Relaxed crystal structures

NaBa3Nd3Si6O20 (Ama2), relaxed in r2SCAN:
{"group": "Ama2", "cell": {"a": 14.87, "b": 24.254, "c": 5.595}, "sites": [["Na", "4b", 0.25, 0.1119, -0.0031], ["Ba", "4b", 0.25, 0.4162, 0.0747], ["Ba", "8c", 0.1135, 0.2564, 0.0749], ["Nd", "4a", 0, 0, 0.6525], ["Nd", "8c", 0.0317, 0.3887, 0.6453], ["Si", "4b", 0.25, 0.1885, 0.5481], ["Si", "4b", 0.25, 0.3175, 0.6085], ["Si", "8c", 0.0577, 0.1527, 0.6077], ["Si", "8c", 0.1417, 0.4991, 0.5851], ["O", "4b", 0.25, 0.0157, 0.0881], ["O", "4b", 0.25, 0.1895, 0.2647], ["O", "4b", 0.25, 0.2497, 0.6778], ["O", "4b", 0.25, 0.3223, 0.3219], ["O", "8c", 0.0044, 0.1751, 0.8403], ["O", "8c", 0.0305, 0.091, 0.5269], ["O", "8c", 0.0335, 0.1904, 0.377], ["O", "8c", 0.085, 0.0522, -0.0013], ["O", "8c", 0.1113, 0.4733, 0.8399], ["O", "8c", 0.1215, 0.451, 0.3861], ["O", "8c", 0.163, 0.342, 0.7488], ["O", "8c", 0.1657, 0.1564, 0.6757]]}

BaMg2Si2O7 (Cmcm), relaxed in r2SCAN:
{"group": "Cmcm", "cell": {"a": 13.001, "b": 7.77, "c": 6.672}, "sites": [["Ba", "4c", 0, 0.7362, 0.25], ["Mg", "8e", 0.2279, 0, 0], ["Si", "8g", 0.1184, 0.2977, 0.25], ["O", "4c", 0, 0.3826, 0.25], ["O", "8g", 0.1928, 0.468, 0.25], ["O", "16h", 0.1331, 0.1903, 0.0463]]}

SrMg2Si2O7 (Cmcm), relaxed in r2SCAN:
{"group": "Cmcm", "cell": {"a": 12.892, "b": 7.732, "c": 6.459}, "sites": [["Sr", "4c", 0, 0.7334, 0.25], ["Mg", "8e", 0.2194, 0, 0], ["Si", "8g", 0.1164, 0.3057, 0.25], ["O", "4c", 0, 0.403, 0.25], ["O", "8g", 0.1976, 0.4675, 0.25], ["O", "16h", 0.126, 0.1953, 0.0394]]}

SrMg2Si2O7 (C2/c), relaxed in r2SCAN:
{"group": "C2/c", "cell": {"a": 7.155, "b": 12.633, "c": 13.307, "beta": 90.35}, "sites": [["Sr", "8f", 0.2031, 0.0123, 0.1201], ["Mg", "4e", 0, 0.2222, 0.25], ["Mg", "4e", 0, 0.7728, 0.25], ["Mg", "8f", 0.0356, 0.2298, 0.509], ["Si", "8f", 0.1681, 0.3968, 0.62], ["Si", "8f", 0.2096, 0.3767, 0.1347], ["O", "8f", 0.0114, 0.3183, 0.8673], ["O", "8f", 0.0795, 0.2733, 0.1157], ["O", "8f", 0.0744, 0.4831, 0.1205], ["O", "8f", 0.1202, 0.1078, 0.944], ["O", "8f", 0.1788, 0.1109, 0.2917], ["O", "8f", 0.2195, 0.1346, 0.7494], ["O", "8f", 0.2467, 0.3638, 0.5103]]}

BaSr3Si2O8 (P21), relaxed in r2SCAN:
{"group": "P2_1", "cell": {"a": 5.703, "b": 7.226, "c": 9.774, "beta": 90.5}, "sites": [["Ba", "2a", -0.0064, 0.348, 0.3347], ["Sr", "2a", 0.018, 0.0066, 0.0518], ["Si", "2a", 0.9793, 0.7821, 0.3289], ["O", "2a", -0.0538, 1.0036, 0.3216], ["O", "2a", 0.7598, 0.699, 0.4162], ["O", "2a", 0.2295, 0.7205, 0.3993], ["O", "2a", 0.9687, 0.6879, 0.1761], ["Sr", "2a", 0.4753, 0.6726, 0.1708], ["Sr", "2a", 0.5124, 0.0053, 0.4462], ["Si", "2a", 0.4887, 0.2278, 0.1657], ["O", "2a", 0.4394, 0.0071, 0.1824], ["O", "2a", 0.7236, 0.271, 0.0773], ["O", "2a", 0.263, 0.3243, 0.0906], ["O", "2a", 0.5121, 0.3263, 0.3176]]}

BaSr3Si2O8 (P-1), relaxed in r2SCAN:
{"group": "P-1", "cell": {"a": 5.689, "b": 7.228, "c": 9.791, "alpha": 90.42, "beta": 91.89, "gamma": 89.64}, "sites": [["Ba", "2i", 0.2572, 0.3452, 0.5874], ["Sr", "2i", 0.2628, 0.0028, 0.3024], ["Si", "2i", 0.2509, 0.7799, 0.5832], ["O", "2i", 0.2705, 1.0016, 0.5728], ["O", "2i", 0.024, 0.7203, 0.6705], ["O", "2i", 0.4898, 0.6938, 0.6557], ["O", "2i", 0.2265, 0.6866, 0.4288], ["Sr", "2i", 0.2448, 0.8358, 0.9238], ["Sr", "2i", 0.2299, 0.5004, 0.1962], ["Si", "2i", 0.2581, 0.2751, 0.9222], ["O", "2i", 0.2275, 0.4989, 0.9273], ["O", "2i", 0.4934, 0.2186, 0.8398], ["O", "2i", 0.0215, 0.1816, 0.8522], ["O", "2i", 0.2882, 0.1847, 0.0752]]}

BaMg2Si2O7 (Pnma), relaxed in r2SCAN:
{"group": "Pnma", "cell": {"a": 6.751, "b": 13.218, "c": 7.157}, "sites": [["Ba", "4c", 0.992, 0.25, 0.9852], ["Mg", "8d", 0.2458, 0.0099, 0.7828], ["Si", "8d", 0.0163, 0.1326, 0.4468], ["O", "4c", 0.0671, 0.25, 0.3776], ["O", "8d", 0.8187, 0.1316, 0.5712], ["O", "8d", 1.0003, 0.0699, 0.2505], ["O", "8d", 0.2142, 0.0901, 0.5473]]}

BaSr7Si4O16 (P1), relaxed in r2SCAN:
{"group": "P1", "cell": {"a": 5.68, "b": 7.164, "c": 9.767, "alpha": 90.27, "beta": 92.5, "gamma": 89.8}, "sites": [["Ba", "1a", 0.2565, 0.3478, 0.5861], ["Sr", "1a", 0.2671, 0.0024, 0.3027], ["Si", "1a", 0.2432, 0.781, 0.5814], ["O", "1a", 0.2692, 0.0037, 0.5711], ["O", "1a", 0.0274, 0.7256, 0.6786], ["O", "1a", 0.4927, 0.6908, 0.6413], ["O", "1a", 0.1907, 0.6872, 0.4286], ["Sr", "1a", 0.7346, 0.6621, 0.4199], ["Sr", "1a", 0.7324, 0.9988, 0.6973], ["Si", "1a", 0.7494, 0.2223, 0.4168], ["O", "1a", 0.7182, 0.9981, 0.428], ["O", "1a", 0.976, 0.2736, 0.3273], ["O", "1a", 0.513, 0.3195, 0.347], ["O", "1a", 0.7815, 0.3183, 0.5705], ["Sr", "1a", 0.2402, 0.8385, 0.9242], ["Sr", "1a", 0.2249, 0.5008, 0.198], ["Si", "1a", 0.2616, 0.2751, 0.9224], ["O", "1a", 0.2325, 0.5003, 0.9273], ["O", "1a", 0.4933, 0.2189, 0.8378], ["O", "1a", 0.022, 0.1796, 0.8541], ["O", "1a", 0.2976, 0.1821, 0.0753], ["Sr", "1a", 0.7599, 0.1612, 0.0765], ["Sr", "1a", 0.7692, 0.5003, 0.8041], ["Si", "1a", 0.7431, 0.7216, 0.0813], ["O", "1a", 0.7844, 0.498, 0.0699], ["O", "1a", 0.5211, 0.7685, 0.1764], ["O", "1a", 0.9845, 0.8225, 0.1422], ["O", "1a", 0.6911, 0.8155, 0.9292]]}
